Relaxed point defects in Ag2GeS3 (Cc)

Each is one defect in a periodic cell, named by the atoms that it adds and removes. Nearby atoms may have rearranged, and its site needn't be the most stable one. Unless it was free, the lattice is the bulk crystal's, which may come from another functional.

Ge in place of one S atom (Ag16Ge9S23, charge -2), loosely relaxed in r2SCAN+rVV10:
48
Lattice="-3.4898 -6.2115 6.4114 3.4898 -6.2115 -6.4114 12.6561 0 0.006" pbc="T T T"
Ge 5.738 -5.341 -4.672
S 12.475 -5.457 -4.539
Ag 3.58 -7.797 -3.215
Ag 9.588 -7.763 -3.187
Ge 7.016 -5.184 -2.655
S 2.92 -5.383 -2.506
Ge 13.401 -5.303 -2.458
Ag 13.492 -9.12 -2.275
Ag 6.919 -9.041 -2.346
S 9.221 -5.378 -2.33
Ag 4.083 -2.99 -2.306
Ag 10.272 -2.968 -2.283
S 3.192 -9.601 -1.603
S 9.369 -9.621 -1.58
S 12.668 -3.423 -1.577
S 6.434 -3.343 -1.519
S 12.334 -7.018 -1.348
S 6.039 -6.928 -1.266
Ag 3.255 -4.729 -0.119
Ag 6.26 -10.889 0.032
Ag 9.445 -4.615 0.008
Ag 0.188 -10.832 0.119
Ge 0.542 -7.109 0.761
S 2.716 -7.097 0.783
Ge 6.918 -7.149 0.778
Ge 10.016 -0.996 0.775
S 5.885 -0.869 0.815
S 12.179 -0.901 0.817
Ge 3.65 -0.826 0.772
Ag 10.031 -9.541 0.887
S 9.094 -7.033 0.903
Ag 0.756 -3.238 0.901
Ag 6.82 -3.301 1.009
Ag 3.764 -9.611 1.075
S 3.156 -2.914 1.484
S 6.184 -9.036 1.64
S -0.309 -8.92 1.664
S 9.252 -2.85 1.673
S -0.454 -5.327 1.807
S 5.844 -5.46 1.935
Ag 3.033 -7.749 3.218
Ag 9.408 -7.763 3.272
Ge 0.384 -5.302 3.943
S 2.567 -5.335 4.015
Ge 6.711 -5.281 4.026
S 8.884 -5.34 4.146
S -0.596 -7.091 4.918
S 5.658 -7.03 5.079

Ge in place of one S atom (Ag16Ge9S23, charge -1, atomic moments summing to 0.6 μB), relaxed in r2SCAN+rVV10:
48
Lattice="-3.4898 -6.2115 6.4114 3.4898 -6.2115 -6.4114 12.6561 0 0.006" pbc="T T T"
Ge 5.958 -5.142 -4.773
S 12.488 -5.449 -4.539
Ag 3.36 -7.86 -3.245
Ag 9.584 -7.742 -3.205
Ge 13.403 -5.31 -2.454
Ge 6.969 -5.248 -2.544
S 2.923 -5.431 -2.422
Ag 6.974 -9.11 -2.287
S 9.181 -5.361 -2.349
Ag 4.037 -3.022 -2.343
Ag 10.274 -2.953 -2.26
Ag 13.401 -9.171 -2.241
S 3.145 -9.645 -1.614
S 9.416 -9.599 -1.6
S 12.678 -3.425 -1.585
S 6.364 -3.379 -1.484
S 5.999 -6.988 -1.269
S 12.327 -7.019 -1.349
Ag 3.258 -4.64 -0.072
Ag 6.267 -10.893 0.03
Ag 9.457 -4.608 -0.008
Ag 0.246 -10.913 0.181
Ge 3.665 -0.845 0.737
Ag 3.869 -9.315 0.849
Ge 0.517 -7.116 0.762
Ge 6.937 -7.136 0.776
Ge 10.034 -0.971 0.776
S 5.886 -0.872 0.791
S 12.213 -0.918 0.803
Ag 10.03 -9.538 0.873
S 2.694 -7.009 0.86
S 9.105 -7.023 0.879
Ag 0.706 -3.303 0.911
Ag 6.879 -3.277 1.026
S 6.243 -9.044 1.64
S -0.31 -8.947 1.641
S 3.071 -2.843 1.559
S 9.301 -2.842 1.664
S -0.496 -5.358 1.823
S 5.852 -5.452 1.917
Ag 3.013 -7.826 3.232
Ag 9.437 -7.774 3.243
Ge 0.387 -5.34 3.936
S 2.565 -5.364 4.02
Ge 6.724 -5.277 4.014
S 8.892 -5.365 4.16
S -0.608 -7.117 4.921
S 5.669 -7.018 5.088

Ge in place of one Ag atom (Ag15Ge9S24, charge +3), loosely relaxed in r2SCAN+rVV10:
48
Lattice="-3.4898 -6.2115 6.4114 3.4898 -6.2115 -6.4114 12.6561 0 0.006" pbc="T T T"
S 9.26 -7.026 -5.532
S 12.528 -5.355 -4.607
Ge 3.838 -5.129 -4.555
S 6.16 -5.319 -4.547
Ag 3.38 -8.102 -3.351
Ag 9.49 -7.79 -3.155
S 9.185 -5.311 -2.459
Ge 13.355 -5.331 -2.515
S 3.021 -5.561 -2.424
Ag 13.355 -9.26 -2.335
Ag 6.886 -9.08 -2.293
Ge 7.032 -5.194 -2.277
Ag 10.431 -2.922 -2.309
Ag 3.937 -2.859 -2.18
S 12.848 -3.374 -1.67
S 3.101 -9.742 -1.628
S 9.264 -9.577 -1.532
S 6.286 -3.275 -1.541
S 12.365 -7.072 -1.397
S 5.972 -6.922 -1.268
Ag 9.552 -4.553 -0.118
Ag 6.379 -10.839 -0.035
Ag 3.467 -4.69 0.124
Ge 0.668 -7.203 0.656
S 2.818 -7.098 0.697
Ge 3.631 -1.067 0.685
Ge 9.997 -0.87 0.685
Ag 3.925 -9.458 0.791
Ge 6.919 -7.065 0.826
Ag 0.449 -3.575 0.816
S -0.33 -0.817 0.77
Ag 9.991 -9.242 0.878
S 9.087 -6.878 0.902
Ag 6.995 -3.16 0.995
S 6.234 -9.008 1.632
S 2.781 -2.845 1.63
S 9.461 -2.798 1.567
S -0.283 -9.146 1.666
S -0.504 -5.684 1.851
S 5.877 -5.317 1.873
Ag 3.184 -7.775 3.131
Ag 9.329 -7.489 3.324
Ge 0.427 -5.399 3.948
S 2.591 -5.423 3.994
Ge 6.691 -5.171 4.018
S 8.79 -5.273 4.446
S -0.758 -7.041 5.039
S 5.704 -7.021 5.013

Ge in place of one Ag atom (Ag15Ge9S24, charge +1), relaxed in r2SCAN+rVV10:
48
Lattice="-3.4898 -6.2115 6.4114 3.4898 -6.2115 -6.4114 12.6561 0 0.006" pbc="T T T"
S 3.046 -7.001 -5.582
S 6.223 -5.419 -4.509
S 12.477 -5.361 -4.523
Ag 3.393 -7.78 -3.178
Ag 9.642 -7.79 -3.216
Ag 13.374 -9.03 -2.402
S 2.891 -5.385 -2.357
S 9.232 -5.364 -2.371
Ge 7.064 -5.262 -2.378
Ge 13.376 -5.254 -2.416
Ag 3.879 -2.949 -2.411
Ag 7.031 -9.107 -2.255
Ag 10.261 -2.916 -2.274
S 3.065 -9.644 -1.606
S 9.418 -9.556 -1.551
S 6.269 -3.376 -1.575
S 12.654 -3.358 -1.552
S 5.989 -6.969 -1.292
S 12.303 -6.984 -1.345
Ge 0.705 -11.233 -0.072
Ag 6.306 -10.836 0
Ag 3.188 -4.609 0.012
Ag 9.549 -4.619 -0.016
Ge 0.589 -7.223 0.714
S 2.752 -7.069 0.815
Ge 6.896 -7.131 0.796
Ge 3.728 -0.965 0.786
S 5.893 -0.85 0.82
Ge 10.002 -0.842 0.752
Ag 3.786 -9.471 0.923
Ag 10.085 -9.442 0.931
S 9.071 -7.001 0.881
Ag 6.938 -3.275 0.92
Ag 0.515 -3.363 0.973
S -0.134 -9.206 1.43
S 6.169 -9.026 1.641
S 9.355 -2.779 1.555
S 2.915 -2.815 1.65
S -0.515 -5.548 1.864
S 5.848 -5.39 1.873
Ag 2.985 -7.782 3.21
Ag 9.307 -7.758 3.226
S 2.538 -5.357 4.028
Ge 0.372 -5.317 3.954
Ge 6.651 -5.22 3.995
S 8.849 -5.275 4.113
S -0.661 -7.05 5.08
S 5.668 -6.973 5.065
